Relaxed crystal structures

CaHgBr4 (C2/m), relaxed in r2SCAN+rVV10:
{"group": "C2/m", "cell": {"a": 14.54, "b": 4.132, "c": 7.064, "beta": 119.76}, "sites": [["Ca", "2a", 0, 0, 0], ["Hg", "2d", 0, 0.5, 0.5], ["Br", "4i", 0.1271, 0, 0.7873], ["Br", "4i", 0.373, 0, 0.7006]]}

CaInSeBr3 (P3m1), relaxed in r2SCAN+rVV10:
{"group": "P3m1", "cell": {"a": 4.127, "c": 13.001}, "sites": [["Ca", "1a", 0, 0, 0], ["Br", "1b", "1/3", "2/3", 0.1257], ["Se", "1c", "2/3", "1/3", 0.3671], ["In", "1b", "1/3", "2/3", 0.456], ["Br", "1b", "1/3", "2/3", 0.6446], ["Br", "1c", "2/3", "1/3", 0.8786]]}

CaSnAsBr3 (P3m1), relaxed in r2SCAN+rVV10:
{"group": "P3m1", "cell": {"a": 4.122, "c": 13.066}, "sites": [["Ca", "1a", 0, 0, 0], ["Br", "1b", "1/3", "2/3", 0.1248], ["As", "1c", "2/3", "1/3", 0.3681], ["Sn", "1b", "1/3", "2/3", 0.4559], ["Br", "1b", "1/3", "2/3", 0.6459], ["Br", "1c", "2/3", "1/3", 0.8785]]}

CaGeAsBr3 (P3m1), relaxed in r2SCAN+rVV10:
{"group": "P3m1", "cell": {"a": 3.952, "c": 13.081}, "sites": [["Ca", "1a", 0, 0, 0], ["Br", "1b", "1/3", "2/3", 0.1301], ["As", "1c", "2/3", "1/3", 0.3802], ["Ge", "1b", "1/3", "2/3", 0.46], ["Br", "1b", "1/3", "2/3", 0.6363], ["Br", "1c", "2/3", "1/3", 0.8717]]}

CaBr2 (P-3m1), relaxed in r2SCAN+rVV10:
{"group": "P-3m1", "cell": {"a": 4.22, "c": 6.257}, "sites": [["Ca", "1a", 0, 0, 0], ["Br", "2d", "1/3", "2/3", 0.2496]]}

CaSnAsBr3 (R3m), relaxed in r2SCAN+rVV10:
{"group": "R3m", "cell": {"a": 4.123, "c": 39.239}, "sites": [["Ca", "3a", 0, 0, 0], ["Br", "3a", 0, 0, 0.7082], ["As", "3a", 0, 0, 0.1224], ["Sn", "3a", 0, 0, 0.8183], ["Br", "3a", 0, 0, 0.8816], ["Br", "3a", 0, 0, 0.2929]]}

Ca2GeAsCl5 (P3m1), relaxed in r2SCAN+rVV10:
{"group": "P3m1", "cell": {"a": 3.94, "c": 18.135}, "sites": [["Ca", "1a", 0, 0, 0], ["Cl", "1b", "1/3", "2/3", 0.082], ["Cl", "1c", "2/3", "1/3", 0.2463], ["Ca", "1a", 0, 0, 0.3266], ["Cl", "1b", "1/3", "2/3", 0.4085], ["As", "1c", "2/3", "1/3", 0.5841], ["Ge", "1b", "1/3", "2/3", 0.6415], ["Cl", "1b", "1/3", "2/3", 0.7601], ["Cl", "1c", "2/3", "1/3", 0.9197]]}

Ca2SnAsBr5 (P3m1), relaxed in r2SCAN+rVV10:
{"group": "P3m1", "cell": {"a": 4.148, "c": 19.366}, "sites": [["Ca", "1a", 0, 0, 0], ["Br", "1b", "1/3", "2/3", 0.0832], ["Br", "1c", "2/3", "1/3", 0.2455], ["Ca", "1a", 0, 0, 0.3271], ["Br", "1b", "1/3", "2/3", 0.4103], ["As", "1c", "2/3", "1/3", 0.5744], ["Sn", "1b", "1/3", "2/3", 0.6332], ["Br", "1b", "1/3", "2/3", 0.7613], ["Br", "1c", "2/3", "1/3", 0.9183]]}

Ca2SnSbI5 (P3m1), relaxed in r2SCAN+rVV10:
{"group": "P3m1", "cell": {"a": 4.42, "c": 21.32}, "sites": [["Ca", "1a", 0, 0, 0], ["I", "1b", "1/3", "2/3", 0.0846], ["I", "1c", "2/3", "1/3", 0.2458], ["Ca", "1a", 0, 0, 0.3293], ["I", "1b", "1/3", "2/3", 0.414], ["Sb", "1c", "2/3", "1/3", 0.5753], ["Sn", "1b", "1/3", "2/3", 0.6348], ["I", "1b", "1/3", "2/3", 0.7613], ["I", "1c", "2/3", "1/3", 0.9163]]}

Ca2SnPBr5 (P3m1), relaxed in r2SCAN+rVV10:
{"group": "P3m1", "cell": {"a": 4.087, "c": 19.414}, "sites": [["Ca", "1a", 0, 0, 0], ["Br", "1b", "1/3", "2/3", 0.0843], ["Br", "1c", "2/3", "1/3", 0.2472], ["Ca", "1a", 0, 0, 0.3304], ["Br", "1b", "1/3", "2/3", 0.4146], ["P", "1c", "2/3", "1/3", 0.5781], ["Sn", "1b", "1/3", "2/3", 0.6315], ["Br", "1b", "1/3", "2/3", 0.7592], ["Br", "1c", "2/3", "1/3", 0.9168]]}

Ca2GeSbBr5 (P3m1), relaxed in r2SCAN+rVV10:
{"group": "P3m1", "cell": {"a": 4.16, "c": 19.434}, "sites": [["Ca", "1a", 0, 0, 0], ["Br", "1b", "1/3", "2/3", 0.0826], ["Br", "1c", "2/3", "1/3", 0.2442], ["Ca", "1a", 0, 0, 0.3253], ["Br", "1b", "1/3", "2/3", 0.408], ["Sb", "1c", "2/3", "1/3", 0.5836], ["Ge", "1b", "1/3", "2/3", 0.6441], ["Br", "1b", "1/3", "2/3", 0.7631], ["Br", "1c", "2/3", "1/3", 0.9189]]}

Ca2GaSeBr5 (P3m1), relaxed in r2SCAN+rVV10:
{"group": "P3m1", "cell": {"a": 4.036, "c": 19.345}, "sites": [["Ca", "1a", 0, 0, 0], ["Br", "1b", "1/3", "2/3", 0.086], ["Br", "1c", "2/3", "1/3", 0.25], ["Ca", "1a", 0, 0, 0.3346], ["Br", "1b", "1/3", "2/3", 0.4206], ["Se", "1c", "2/3", "1/3", 0.5871], ["Ga", "1b", "1/3", "2/3", 0.639], ["Br", "1b", "1/3", "2/3", 0.7561], ["Br", "1c", "2/3", "1/3", 0.9153]]}

Ca2Pb4Se3Br6 (P-3m1), relaxed in r2SCAN+rVV10:
{"group": "P-3m1", "cell": {"a": 4.305, "c": 29.475}, "sites": [["Se", "1a", 0, 0, 0], ["Pb", "2d", "1/3", "2/3", 0.0608], ["Se", "2d", "2/3", "1/3", 0.1216], ["Pb", "2c", 0, 0, 0.1827], ["Br", "2d", "1/3", "2/3", 0.2413], ["Br", "2d", "2/3", "1/3", 0.3443], ["Ca", "2c", 0, 0, 0.3958], ["Br", "2d", "1/3", "2/3", 0.4474]]}
